Relaxed structures: P-4m2 AlInAs2(112) [zincblende (110)] on R-3c AlF3(10-14)

2 cells of AlInAs2(112) on 3 of AlF3(10-14), with [11-1] along [3-2-1-1]; the film is strained by +2.2% and +0.2% in the plane and −0.7% along its normal. The learned potential PET-MAD placed the film on the substrate, for up to three pairs of terminations. DFT then relaxed up to 6 Å on each side of the interface, with the rest of the substrate held and the rest of the film rigid, and the same atoms of each slab alone.

The interface (70 Al, 44 As, 144 F and 22 In atoms), relaxed in r2SCAN+rVV10:
280
Lattice="4.7951 6.9255 0 -9.5902 6.9255 0 0 0 56" pbc="T T F"
F -6.472 4.708 6.774
F -1.677 4.708 6.774
F 3.118 4.708 6.774
F -7.95 8.185 6.795
F -3.155 8.185 6.795
F 1.64 8.185 6.795
Al -2.356 4.495 8.259
Al 2.439 4.495 8.259
Al -7.239 7.963 8.264
Al -2.444 7.963 8.264
Al 2.352 7.963 8.264
Al -2.356 11.421 8.259
F -1.898 2.757 8.363
F -7.683 6.22 8.362
F -2.888 6.22 8.362
F 1.907 6.22 8.362
F -6.693 9.682 8.363
F -1.898 9.682 8.363
F -3.872 4.078 9.122
F 0.923 4.078 9.122
F -5.718 7.545 9.123
F -0.922 7.545 9.123
F 3.873 7.545 9.123
F -3.872 11.003 9.122
F -6.195 4.795 9.723
F -1.4 4.795 9.723
F -8.187 8.257 9.732
F -3.392 8.257 9.732
F 1.403 8.257 9.732
F -6.195 11.721 9.723
Al -0.022 0.869 10.69
F -0.504 2.608 10.71
Al -4.774 4.331 10.688
Al 0.021 4.331 10.688
F -4.295 6.071 10.71
F 0.501 6.071 10.71
Al -4.818 7.795 10.69
Al -0.022 7.795 10.69
F -5.299 9.534 10.71
F -0.504 9.534 10.71
Al -4.774 11.257 10.688
F -4.295 12.996 10.71
F -3.325 3.912 11.656
F 1.47 3.912 11.656
F -6.269 7.375 11.655
F -1.473 7.375 11.655
F 3.322 7.375 11.655
F -3.325 10.837 11.656
F -5.729 4.591 12.204
F -0.934 4.591 12.204
F -8.658 8.054 12.207
F -3.863 8.054 12.207
F 0.932 8.054 12.207
F -5.729 11.517 12.204
F -1.913 2.445 13.184
Al -2.398 4.176 13.184
Al 2.398 4.176 13.184
F -7.677 5.907 13.184
F -2.882 5.907 13.184
F 1.913 5.907 13.184
Al -7.193 7.639 13.184
Al -2.398 7.639 13.184
Al 2.398 7.639 13.184
F -6.708 9.37 13.184
F -1.913 9.37 13.184
Al -2.398 11.101 13.184
F -3.839 3.769 14.179
F 0.956 3.769 14.179
F -5.752 7.232 14.179
F -0.956 7.232 14.179
F 3.839 7.232 14.179
F -3.839 10.695 14.179
F -1.441 4.44 14.683
F -8.149 7.903 14.683
F -3.354 7.903 14.683
F 1.441 7.903 14.683
F -6.236 11.366 14.683
F -1.441 11.366 14.683
Al 0 0.571 15.678
F -0.484 2.302 15.678
Al -4.795 4.033 15.678
Al 0 4.033 15.678
F -4.311 5.765 15.678
F 0.485 5.765 15.678
Al -4.795 7.496 15.678
Al 0 7.496 15.678
F -5.28 9.227 15.678
F -0.484 9.228 15.678
Al -4.795 10.959 15.678
F -4.311 12.69 15.678
F -3.354 3.627 16.673
F 1.441 3.627 16.673
F -6.236 7.089 16.673
F -1.441 7.089 16.673
F 3.354 7.089 16.673
F -3.354 10.552 16.673
F -5.752 4.298 17.177
F -0.956 4.298 17.177
F -8.634 7.76 17.177
F -3.839 7.76 17.177
F 0.957 7.76 17.177
F -5.752 11.223 17.177
F -1.913 2.159 18.172
Al -2.398 3.891 18.172
Al 2.398 3.891 18.172
F -7.677 5.622 18.172
F -2.882 5.622 18.172
F 1.913 5.622 18.172
Al -7.193 7.354 18.172
Al -2.398 7.354 18.172
Al 2.398 7.354 18.172
F -6.708 9.085 18.172
F -1.913 9.085 18.172
Al -2.398 10.816 18.172
F -3.839 3.484 19.168
F 0.957 3.484 19.168
F -5.752 6.947 19.168
F -0.956 6.947 19.168
F 3.839 6.947 19.168
F -3.839 10.409 19.168
F -1.441 4.155 19.672
F -8.149 7.618 19.672
F -3.354 7.618 19.672
F 1.441 7.618 19.672
F -6.236 11.08 19.672
F -1.441 11.08 19.672
Al 0 0.285 20.667
F -0.484 2.017 20.667
Al -4.795 3.748 20.667
Al 0 3.748 20.667
F -4.311 5.479 20.667
F 0.484 5.479 20.667
Al -4.795 7.211 20.667
Al 0 7.211 20.667
F -5.28 8.942 20.667
F -0.485 8.942 20.667
Al -4.795 10.674 20.667
F -4.311 12.405 20.667
F -1.468 6.79 21.6
F -3.327 10.255 21.57
F -3.369 3.331 21.695
F 1.437 3.359 21.716
F -6.217 6.8 21.683
F 3.355 6.827 21.712
F -3.826 7.471 22.148
F -0.965 10.957 22.15
F -0.953 3.993 22.183
F -8.621 7.501 22.167
F 0.932 7.47 22.184
F -5.733 10.955 22.18
Al -2.36 7.076 23.122
F -1.891 8.822 23.108
Al -2.462 10.536 23.083
F -2.924 12.293 23.097
F -1.953 1.856 23.225
Al -2.384 3.608 23.184
Al 2.463 3.604 23.244
F -2.868 5.336 23.179
F 1.91 5.318 23.213
Al -7.176 7.078 23.162
Al 2.331 7.055 23.216
F -6.662 8.794 23.169
F -0.87 6.663 24.002
F -3.92 10.118 23.994
F -3.803 3.199 24.247
F 1.019 3.175 24.238
F 3.788 6.599 24.191
F -5.814 6.638 24.271
F -3.354 7.386 24.57
F -1.55 10.909 24.57
F -1.437 3.828 24.712
F -8.12 7.386 24.684
F 1.413 7.257 24.777
F -6.164 10.768 24.773
F -0.516 8.677 25.503
Al -0.208 10.41 25.497
Al -4.755 13.809 25.542
F -0.466 1.676 25.633
F -4.402 5.167 25.608
Al -4.66 6.962 25.64
F -4.179 12.139 25.579
Al -0.003 3.42 25.687
Al -0.175 6.875 25.693
F -5.306 8.615 25.683
Al -4.54 10.296 25.736
F 0.396 5.152 25.76
F -1.772 6.362 26.205
F -3.011 9.732 26.248
F 1.127 3.101 26.933
F 4.008 6.688 27.069
F -4.084 7.006 27.241
F -0.5 10.476 27.202
As -2.143 3.526 28.129
As -7.235 6.758 28.12
As 0.16 7.337 28.215
As -5.102 10.672 28.21
In -2.207 6.148 28.47
Al 0.333 9.742 28.639
Al -4.778 13.057 28.643
In -7.247 9.295 28.676
In -3.628 9.637 30.148
Al -1.269 2.832 30.331
Al -6.075 6.223 30.265
In 1.231 6.185 30.303
As -1.19 10.669 30.312
As -3.719 7.016 30.423
As 3.601 7.262 30.396
As 1.059 3.568 30.56
As -2.441 3.732 32.328
As -7.167 7.183 32.305
Al -2.475 6.235 32.417
In -0.067 9.633 32.444
As -4.831 10.457 32.416
As -0.1 6.99 32.456
Al -7.197 9.682 32.467
In -4.798 13.103 32.466
As 1.195 3.722 34.392
As -3.6 7.185 34.392
In -1.249 2.753 34.476
In -6.044 6.216 34.476
Al 1.142 6.226 34.478
Al -3.653 9.688 34.478
As 3.485 7.033 34.562
As -1.31 10.496 34.562
In -2.457 6.203 36.54
As -0.013 7.172 36.456
In -7.252 9.666 36.54
Al -0.066 9.676 36.542
As -4.808 10.635 36.456
Al -4.861 13.138 36.542
As -2.517 3.557 36.626
As -7.313 7.02 36.626
As 3.575 7.159 38.52
As -1.221 10.622 38.52
Al -1.273 2.737 38.605
Al -6.069 6.2 38.605
In 1.131 6.19 38.604
In -3.664 9.653 38.604
As 1.07 3.544 38.69
As -3.725 7.007 38.69
As -2.428 3.683 40.584
As -7.223 7.146 40.584
Al -2.481 6.187 40.669
Al -7.276 9.65 40.669
In -0.077 9.64 40.667
In -4.872 13.103 40.667
As -0.138 6.994 40.754
As -4.933 10.457 40.754
As 1.159 3.671 42.647
As -3.636 7.133 42.647
In -1.284 2.702 42.731
In -6.08 6.164 42.731
Al 1.106 6.174 42.733
Al -3.689 9.637 42.733
As 3.45 6.981 42.818
As -1.345 10.444 42.818
As -0.017 7.104 44.73
As -4.813 10.566 44.73
In -2.468 6.138 44.766
In -7.263 9.601 44.766
Al -0.1 9.613 44.777
Al -4.895 13.076 44.777
As -2.541 3.489 44.894
As -7.336 6.952 44.894
As 3.522 7.113 46.752
As -1.273 10.575 46.752
Al -1.305 2.689 46.916
As 1.032 3.489 46.924
Al -6.1 6.152 46.916
As -3.763 6.952 46.924
In 1.075 6.138 46.961
In -3.721 9.6 46.961
Al -2.184 5.864 48.42
Al -6.98 9.327 48.42
In 0.245 9.357 48.472
In -4.551 12.82 48.472
As -2.233 3.501 49.047
As -7.028 6.964 49.047
As -0.116 6.869 49.216
As -4.911 10.332 49.216

The strained slab of P-4m2 AlInAs2(112) [zincblende (110)] alone (22 Al, 44 As and 22 In atoms), relaxed in r2SCAN+rVV10:
88
Lattice="4.7951 6.9255 0 -9.5902 6.9255 0 0 0 34.56" pbc="T T F"
As 0.067 7.188 6.67
As -4.728 10.65 6.67
As -2.308 3.397 6.812
As -7.104 6.86 6.812
In -2.121 5.949 7.383
In -6.916 9.412 7.383
Al 0.303 9.478 7.486
Al -4.492 12.94 7.486
In 1.129 6.229 8.903
In -3.666 9.692 8.904
Al -1.272 2.781 8.965
Al -6.067 6.244 8.966
As 3.575 7.205 8.96
As -1.22 10.668 8.96
As 1.072 3.584 9.121
As -3.723 7.046 9.121
As -2.41 3.721 10.989
As -7.205 7.184 10.989
Al -2.461 6.229 11.106
As -0.098 7.001 11.137
In -0.055 9.649 11.111
Al -7.257 9.692 11.106
As -4.893 10.464 11.137
In -4.851 13.112 11.111
In -1.27 2.746 13.147
As 1.173 3.715 13.063
In -6.066 6.209 13.147
Al 1.12 6.219 13.149
As -3.622 7.178 13.063
Al -3.675 9.681 13.149
As 3.464 7.026 13.234
As -1.332 10.489 13.234
As -0.035 7.165 15.127
As -4.83 10.627 15.127
In -2.478 6.196 15.211
In -7.273 9.659 15.211
Al -0.087 9.669 15.213
Al -4.883 13.131 15.213
As -2.539 3.55 15.298
As -7.334 7.013 15.298
As 3.553 7.152 17.191
As -1.242 10.615 17.191
Al -1.295 2.73 17.277
Al -6.09 6.193 17.277
In 1.109 6.183 17.275
In -3.686 9.646 17.275
As 1.048 3.537 17.361
As -3.747 7 17.361
As -2.45 3.676 19.255
Al -2.503 6.18 19.341
As -7.245 7.139 19.255
Al -7.298 9.643 19.341
In -0.098 9.633 19.339
In -4.893 13.096 19.339
As -0.159 6.987 19.425
As -4.955 10.45 19.425
As 1.137 3.663 21.319
As -3.658 7.126 21.319
In -1.306 2.695 21.403
In -6.101 6.157 21.403
Al 1.085 6.167 21.404
Al -3.711 9.63 21.404
As 3.428 6.974 21.489
As -1.367 10.437 21.489
In -2.489 6.131 23.437
As -0.039 7.097 23.402
In -7.284 9.593 23.437
Al -0.121 9.606 23.448
As -4.834 10.559 23.402
Al -4.917 13.069 23.448
As -2.563 3.482 23.565
As -7.358 6.944 23.565
As 3.5 7.106 25.423
As -1.295 10.568 25.423
Al -1.326 2.682 25.588
As 1.011 3.482 25.595
Al -6.121 6.145 25.588
In 1.053 6.13 25.633
As -3.785 6.945 25.595
In -3.742 9.593 25.633
Al -2.206 5.857 27.091
Al -7.001 9.32 27.091
In 0.223 9.35 27.143
In -4.572 12.813 27.143
As -2.255 3.494 27.719
As -7.05 6.957 27.719
As -0.138 6.862 27.888
As -4.933 10.325 27.888

The interface (70 Al, 44 As, 144 F and 22 In atoms), relaxed in r2SCAN+rVV10:
280
Lattice="4.7951 6.9255 0 -9.5902 6.9255 0 0 0 56" pbc="T T F"
F -1.966 4.644 6.679
F 2.829 4.644 6.679
F -7.792 8.148 6.742
F -2.997 8.148 6.742
F 1.798 8.148 6.742
F -1.966 11.57 6.679
Al -2.4 4.487 8.251
Al 2.395 4.487 8.251
Al -7.208 7.962 8.266
Al -2.413 7.962 8.266
Al 2.382 7.962 8.266
Al -2.4 11.413 8.251
F -1.89 2.762 8.383
F -7.676 6.228 8.387
F -2.881 6.228 8.387
F 1.914 6.228 8.387
F -6.686 9.688 8.383
F -1.89 9.688 8.383
F -3.899 4.067 9.117
F 0.896 4.067 9.117
F -5.689 7.54 9.116
F -0.893 7.54 9.116
F 3.902 7.54 9.116
F -3.899 10.992 9.117
F -6.201 4.794 9.697
F -1.406 4.794 9.697
F -8.18 8.264 9.723
F -3.385 8.264 9.723
F 1.41 8.264 9.723
F -6.201 11.719 9.697
Al -0.01 0.865 10.685
F -0.499 2.599 10.715
Al -4.788 4.33 10.68
Al 0.007 4.33 10.68
F -4.29 6.067 10.703
F 0.505 6.067 10.703
Al -4.806 7.79 10.685
Al -0.011 7.79 10.685
F -5.294 9.525 10.715
F -0.499 9.525 10.715
Al -4.788 11.255 10.68
F -4.29 12.992 10.703
F -6.263 7.362 11.647
F -1.468 7.362 11.647
F 3.327 7.362 11.647
F -3.332 3.915 11.655
F 1.463 3.915 11.655
F -3.332 10.84 11.655
F -5.745 4.593 12.189
F -0.95 4.593 12.189
F -8.654 8.051 12.198
F -3.859 8.051 12.198
F 0.936 8.051 12.198
F -5.745 11.519 12.189
F -1.913 2.445 13.176
Al -2.398 4.176 13.176
Al 2.398 4.176 13.176
F -7.677 5.907 13.176
F -2.882 5.907 13.176
F 1.913 5.907 13.176
Al -7.193 7.639 13.176
Al -2.398 7.639 13.176
Al 2.398 7.639 13.176
F -6.708 9.37 13.176
F -1.913 9.37 13.176
Al -2.398 11.101 13.176
F -3.839 3.769 14.171
F 0.956 3.769 14.171
F -5.752 7.232 14.171
F -0.956 7.232 14.171
F 3.839 7.232 14.171
F -3.839 10.695 14.171
F -1.441 4.44 14.675
F -8.149 7.903 14.675
F -3.354 7.903 14.675
F 1.441 7.903 14.675
F -6.236 11.366 14.675
F -1.441 11.366 14.675
Al 0 0.571 15.671
F -0.484 2.302 15.671
Al -4.795 4.033 15.671
Al 0 4.033 15.671
F -4.311 5.765 15.671
F 0.485 5.765 15.671
Al -4.795 7.496 15.671
Al 0 7.496 15.671
F -5.28 9.227 15.671
F -0.484 9.228 15.671
Al -4.795 10.959 15.671
F -4.311 12.69 15.671
F -3.354 3.627 16.666
F 1.441 3.627 16.666
F -6.236 7.089 16.666
F -1.441 7.089 16.666
F 3.354 7.089 16.666
F -3.354 10.552 16.666
F -5.752 4.298 17.17
F -0.956 4.298 17.17
F -8.634 7.76 17.17
F -3.839 7.76 17.17
F 0.957 7.76 17.17
F -5.752 11.223 17.17
F -1.913 2.159 18.165
Al -2.398 3.891 18.165
Al 2.398 3.891 18.165
F -7.677 5.622 18.165
F -2.882 5.622 18.165
F 1.913 5.622 18.165
Al -7.193 7.354 18.165
Al -2.398 7.354 18.165
Al 2.398 7.354 18.165
F -6.708 9.085 18.165
F -1.913 9.085 18.165
Al -2.398 10.816 18.165
F -3.839 3.484 19.16
F 0.957 3.484 19.16
F -5.752 6.947 19.16
F -0.956 6.947 19.16
F 3.839 6.947 19.16
F -3.839 10.409 19.16
F -1.441 4.155 19.664
F -8.149 7.618 19.664
F -3.354 7.618 19.664
F 1.441 7.618 19.664
F -6.236 11.08 19.664
F -1.441 11.08 19.664
Al 0 0.285 20.659
F -0.484 2.017 20.659
Al -4.795 3.748 20.659
Al 0 3.748 20.659
F -4.311 5.479 20.659
F 0.484 5.479 20.659
Al -4.795 7.211 20.659
Al 0 7.211 20.659
F -5.28 8.942 20.659
F -0.485 8.942 20.659
Al -4.795 10.674 20.659
F -4.311 12.405 20.659
F -3.327 3.32 21.576
F 1.429 3.319 21.643
F -1.38 6.822 21.728
F 3.369 6.841 21.699
F -6.149 6.784 21.775
F -3.416 10.32 21.826
F -3.749 7.535 22.034
F -0.955 4.022 22.117
F -5.804 10.944 22.125
F -8.594 7.449 22.179
F 0.937 7.507 22.179
F -0.97 10.95 22.18
Al -2.396 3.634 23.042
F 1.891 5.344 23.085
F -2.902 5.378 23.065
F -1.974 1.866 23.202
Al 2.347 3.594 23.19
Al -7.153 7.122 23.23
Al -2.421 7.119 23.152
Al 2.336 7.051 23.17
F -6.619 8.805 23.159
F -1.897 8.85 23.229
Al -2.374 10.576 23.313
F -2.841 12.318 23.319
F -3.83 3.265 24.015
F 1.049 3.193 24.23
F 3.745 6.696 24.252
F -1.172 6.746 24.422
F -3.637 7.468 24.36
F -1.444 3.997 24.48
F -5.934 6.733 24.521
F -3.69 10.279 24.567
F -6.141 10.883 24.574
F -8.186 7.517 24.702
F 1.383 7.09 24.75
F -1.291 10.801 24.771
Al -0.007 0.21 25.572
Al -4.509 3.546 25.612
F -4.206 5.329 25.647
F -0.741 1.838 25.655
F -0.109 8.72 25.711
Al -0.06 6.924 25.827
Al -4.66 7.095 25.76
F -4.479 12.336 25.806
F 0.091 5.08 25.932
F -5.242 8.822 25.886
Al -4.969 10.588 25.866
Al -0.993 3.592 26.114
F -2.802 3.38 26.354
F -3.203 7.493 26.638
F -6.224 10.891 27.072
F -0.338 10.552 27.244
F -0.958 6.862 27.258
F -9.292 7.275 27.297
As -5.654 6.705 28.238
As 1.845 7.175 28.215
As -3.35 10.465 28.289
As -0.37 3.307 28.445
Al -5.847 4.316 28.69
In 1.91 4.622 28.655
Al -0.652 0.877 28.756
In -3.331 7.891 28.752
Al 0.629 7.753 30.323
As -4.324 3.317 30.371
In -1.889 4.346 30.354
In -6.686 7.78 30.386
As -1.725 6.96 30.545
Al -4.245 11.152 30.456
As -9.064 6.713 30.552
As -6.559 10.398 30.666
As 1.681 6.804 32.399
As -3.047 10.243 32.439
In -5.414 4.33 32.542
Al -3.01 7.745 32.532
In -0.69 0.875 32.591
As -0.639 3.514 32.564
Al 1.717 4.304 32.568
As -5.38 6.979 32.559
As -1.88 6.795 34.503
As -6.675 10.258 34.503
Al -1.827 4.292 34.588
Al -6.622 7.754 34.588
In 0.564 7.764 34.587
In -4.231 11.227 34.587
As -4.17 3.485 34.673
As -8.966 6.947 34.673
As -0.672 3.345 36.566
As -5.467 6.808 36.566
Al -0.619 0.842 36.652
Al -5.414 4.304 36.652
In 1.771 4.314 36.651
As 1.832 6.96 36.737
In -3.024 7.777 36.651
As -2.963 10.423 36.737
As -4.26 3.358 38.63
As -9.055 6.821 38.63
In -1.816 4.327 38.714
In -6.611 7.79 38.714
Al 0.588 7.78 38.716
Al -4.207 11.243 38.716
As -1.755 6.973 38.801
As -6.55 10.436 38.801
As 1.743 6.834 40.694
As -3.052 10.297 40.694
In -0.608 0.877 40.778
In -5.404 4.34 40.778
Al 1.796 4.33 40.78
Al -2.999 7.793 40.78
As -0.547 3.523 40.865
As -5.343 6.986 40.865
Al -1.791 4.343 42.844
As -1.844 6.847 42.758
Al -6.587 7.806 42.844
In 0.599 7.816 42.842
As -6.639 10.31 42.758
In -4.196 11.278 42.842
As -4.135 3.536 42.928
As -8.93 6.999 42.928
As -0.667 3.414 44.841
As -5.463 6.876 44.841
Al -0.585 0.904 44.888
Al -5.38 4.367 44.888
In 1.782 4.38 44.876
In -3.013 7.842 44.876
As 1.856 7.029 45.004
As -2.939 10.491 45.004
As -4.207 3.405 46.863
As -9.002 6.867 46.863
As -1.717 7.028 47.035
Al 0.62 7.828 47.027
As -6.513 10.491 47.035
Al -4.176 11.291 47.027
In -1.759 4.38 47.072
In -6.555 7.843 47.072
Al 1.5 4.653 48.53
Al -3.296 8.116 48.53
In -0.93 1.16 48.583
In -5.725 4.623 48.583
As 1.548 7.017 49.158
As -3.247 10.479 49.158
As -0.569 3.648 49.327
As -5.364 7.111 49.327
